Relaxed structures: C2/c GdNbO4(010) on P21/c La2SiO5(100)

2 cells of GdNbO4(010) on 1 of La2SiO5(100), with [100] along [001]; the film is strained by +0.8% and −3.6% in the plane and +1.4% along its normal. The learned potential PET-MAD placed the film on the substrate, for up to three pairs of terminations. DFT then relaxed up to 6 Å on each side of the interface, with the rest of the substrate held and the rest of the film rigid, and the same atoms of each slab alone.

The interface (16 Gd, 24 La, 16 Nb, 124 O and 12 Si atoms), relaxed in r2SCAN+rVV10:
192
Lattice="7.0117 0 0 0 7.5015 0 0 0 60.48" pbc="T T F"
O 5.381 4.184 6.528
La 3.077 4.416 6.547
La 6.583 6.833 6.545
O 1.875 7.061 6.526
O 6.694 1.685 6.578
O 3.188 2.057 6.568
Si 2.995 0.573 7.158
Si 6.502 3.172 7.162
O 0.812 4.177 7.195
O 4.316 7.069 7.195
O 2.751 0.82 8.801
O 6.256 2.931 8.806
O 3.131 4.634 8.798
O 6.638 6.611 8.797
La 0.793 4.695 9.681
La 4.298 6.557 9.68
La 0.518 1.007 9.924
La 4.025 2.742 9.928
O 5.261 0.927 10.809
O 1.755 2.817 10.811
O 5.526 4.762 10.878
O 2.02 6.491 10.878
O 0.614 0.531 12.39
O 4.12 3.22 12.39
Si 5.333 4.335 12.442
Si 1.827 6.917 12.442
O 3.093 0.281 13.02
O 6.598 3.47 13.02
La 5.428 1.155 13.237
La 1.922 2.596 13.237
O 1.589 5.646 13.397
O 5.095 5.607 13.397
O 0.286 1.856 15.027
O 3.792 1.895 15.027
La 6.964 4.905 15.187
La 3.458 6.347 15.187
O 2.288 4.032 15.405
O 5.793 7.221 15.405
Si 0.047 0.585 15.983
Si 3.553 3.166 15.983
O 4.766 4.281 16.034
O 1.26 6.971 16.034
O 6.862 0.994 17.559
O 3.356 2.757 17.559
O 0.116 4.699 17.615
O 3.622 6.553 17.615
La 4.862 4.686 18.508
La 1.357 6.566 18.508
La 4.567 0.935 18.71
La 1.062 2.816 18.71
O 2.303 0.948 19.603
O 5.808 2.802 19.603
O 2.568 4.744 19.659
O 6.074 6.508 19.659
O 4.664 0.531 21.184
O 1.158 3.22 21.184
Si 2.371 4.335 21.236
Si 5.877 6.917 21.236
O 0.131 0.281 21.813
O 3.637 3.47 21.813
La 2.466 1.155 22.031
La 5.972 2.596 22.031
O 2.132 5.607 22.191
O 5.638 5.646 22.191
O 0.83 1.895 23.821
O 4.335 1.856 23.821
La 4.002 4.905 23.981
La 0.496 6.347 23.981
O 6.337 4.032 24.199
O 2.831 7.221 24.199
Si 4.097 0.585 24.776
Si 0.591 3.166 24.776
O 1.804 4.281 24.828
O 5.31 6.971 24.828
O 3.903 1.004 26.338
O 0.366 2.778 26.362
O 4.144 4.659 26.436
O 0.677 6.518 26.413
La 5.419 6.482 27.231
La 1.912 4.746 27.415
La 1.619 0.934 27.462
La 5.099 2.782 27.551
O 6.26 0.857 28.383
O 2.723 2.783 28.363
O 3.365 6.758 28.46
O 6.674 4.678 28.702
O 1.577 0.361 29.856
O 4.951 3.264 29.916
Si 2.8 6.765 30.011
Si 6.319 4.133 30.228
O 2.335 5.226 30.198
La 6.396 0.445 30.663
La 2.728 2.985 30.695
O 0.245 2.956 30.925
O 3.792 7.431 31.133
O 6.301 5.351 31.321
O 1.299 0.408 32.704
O 4.573 3.54 32.686
O 1.936 3.929 32.848
O 5.611 0.672 32.887
Gd 6.757 4.078 33.297
Gd 3.483 0.212 33.495
Nb 0.026 0.352 34.034
Nb 3.368 3.925 34.008
O 3.573 5.779 34.589
O 6.85 5.993 34.587
O 0.055 2.122 34.766
O 3.312 2.149 34.752
O 5.226 3.858 35.343
O 1.767 0.099 35.382
O 5.147 0.412 35.451
O 1.658 4.18 35.472
Nb 5.214 2.145 36.243
Nb 1.71 5.886 36.255
Gd 5.22 5.875 36.448
Gd 1.7 2.143 36.51
O 6.618 1.866 37.421
O 3.8 2.46 37.403
O 3.144 5.626 37.385
O 0.275 6.192 37.375
O 2.008 0.607 38.283
O 1.407 3.691 38.283
O 5.514 4.358 38.283
O 4.912 7.442 38.283
Gd 6.966 0.273 39.2
Gd 3.46 4.024 39.2
Nb 3.461 0.273 39.392
Nb 6.966 4.024 39.392
O 3.637 1.952 40.258
O 6.788 2.344 40.258
O 0.131 5.703 40.258
O 3.282 6.095 40.258
O 5.391 0.076 40.989
O 1.53 0.47 40.986
O 1.885 3.827 40.989
O 5.036 4.22 40.986
Nb 1.706 2.148 41.855
Nb 5.212 5.899 41.855
Gd 5.212 2.15 42.045
Gd 1.706 5.9 42.045
O 3.16 1.813 42.961
O 0.253 2.485 42.961
O 6.666 5.564 42.961
O 3.758 6.235 42.961
O 5.514 0.607 43.865
O 4.912 3.691 43.865
O 2.008 4.358 43.865
O 1.407 7.442 43.865
Gd 3.46 0.273 44.781
Gd 6.966 4.024 44.781
Nb 6.966 0.273 44.974
Nb 3.461 4.024 44.974
O 0.131 1.952 45.839
O 3.282 2.344 45.839
O 3.637 5.703 45.839
O 6.788 6.095 45.839
O 1.885 0.076 46.571
O 5.036 0.47 46.568
O 5.391 3.827 46.571
O 1.53 4.22 46.568
Nb 5.212 2.148 47.437
Nb 1.706 5.899 47.437
Gd 1.706 2.15 47.627
Gd 5.212 5.9 47.627
O 6.666 1.813 48.543
O 3.758 2.485 48.543
O 3.16 5.564 48.543
O 0.253 6.235 48.543
O 2.016 0.592 49.42
O 1.396 3.707 49.419
O 5.522 4.342 49.42
O 4.902 7.458 49.419
Gd 6.965 0.274 50.325
Gd 3.459 4.025 50.325
Nb 3.459 0.274 50.535
Nb 6.965 4.024 50.535
O 3.612 1.993 51.349
O 6.805 2.305 51.348
O 0.106 5.744 51.349
O 3.3 6.056 51.348
O 5.304 0.13 52.144
O 1.608 0.417 52.144
O 1.798 3.881 52.144
O 5.114 4.167 52.144
Nb 1.702 2.149 52.991
Nb 5.207 5.899 52.991
Gd 5.207 2.15 53.059
Gd 1.701 5.9 53.059
O 0.214 2.189 54.049
O 3.719 5.939 54.049
O 3.188 2.109 54.051
O 6.694 5.86 54.051

The strained slab of C2/c GdNbO4(010) alone (16 Gd, 16 Nb and 64 O atoms), relaxed in r2SCAN+rVV10:
96
Lattice="7.0117 0 0 0 7.5015 0 0 0 34.56" pbc="T T F"
O 1.392 0.258 6.585
O 5.489 0.347 6.585
O 4.898 4.008 6.585
O 1.984 4.098 6.585
Gd 3.441 0.302 7.54
Gd 6.947 4.053 7.54
Nb 6.946 0.302 7.674
Nb 3.441 4.053 7.674
O 0.028 2.041 8.515
O 3.348 2.314 8.515
O 3.534 5.792 8.515
O 6.854 6.064 8.515
O 1.833 0.141 9.297
O 5.049 0.463 9.297
O 5.339 3.892 9.297
O 1.543 4.213 9.297
Nb 5.194 2.177 10.119
Nb 1.688 5.928 10.119
Gd 1.688 2.177 10.338
Gd 5.194 5.928 10.338
O 6.623 1.877 11.254
O 3.765 2.479 11.254
O 3.117 5.627 11.254
O 0.259 6.229 11.254
O 1.387 3.72 12.15
O 4.893 7.471 12.15
O 1.989 0.636 12.15
O 5.495 4.387 12.15
Gd 6.947 0.302 13.067
Gd 3.441 4.053 13.067
Nb 3.441 0.302 13.259
Nb 6.947 4.053 13.259
O 3.617 1.981 14.124
O 6.768 2.373 14.124
O 0.111 5.732 14.124
O 3.263 6.124 14.124
O 5.372 0.105 14.856
O 1.511 0.498 14.853
O 1.866 3.856 14.856
O 5.016 4.249 14.853
Nb 1.687 2.177 15.722
Nb 5.193 5.928 15.722
Gd 5.192 2.178 15.912
Gd 1.687 5.929 15.912
O 3.14 1.842 16.828
O 0.233 2.513 16.828
O 6.646 5.593 16.828
O 3.739 6.264 16.828
O 5.495 0.636 17.732
O 4.893 3.72 17.731
O 1.989 4.387 17.732
O 1.387 7.471 17.731
Gd 3.441 0.302 18.648
Gd 6.947 4.053 18.648
Nb 6.947 0.302 18.841
Nb 3.441 4.053 18.841
O 0.111 1.981 19.706
O 3.263 2.373 19.706
O 3.617 5.732 19.706
O 6.768 6.124 19.706
O 1.866 0.105 20.438
O 5.016 0.498 20.435
O 5.372 3.856 20.438
O 1.511 4.249 20.435
Nb 5.193 2.177 21.304
Nb 1.687 5.928 21.304
Gd 1.687 2.178 21.494
Gd 5.192 5.929 21.494
O 6.646 1.842 22.41
O 3.739 2.513 22.41
O 3.14 5.593 22.41
O 0.233 6.264 22.41
O 1.996 0.62 23.286
O 1.377 3.736 23.286
O 5.502 4.371 23.286
O 4.883 7.486 23.286
Gd 6.946 0.303 24.192
Gd 3.44 4.053 24.192
Nb 3.439 0.302 24.402
Nb 6.945 4.053 24.402
O 3.593 2.022 25.216
O 6.786 2.334 25.214
O 0.087 5.772 25.216
O 3.28 6.085 25.214
O 5.285 0.159 26.011
O 1.589 0.445 26.011
O 1.779 3.909 26.011
O 5.095 4.196 26.011
Nb 1.682 2.177 26.858
Gd 5.187 2.178 26.925
Gd 1.681 5.929 26.925
Nb 5.188 5.928 26.858
O 3.169 2.138 27.918
O 0.194 2.217 27.916
O 6.675 5.888 27.918
O 3.7 5.968 27.916
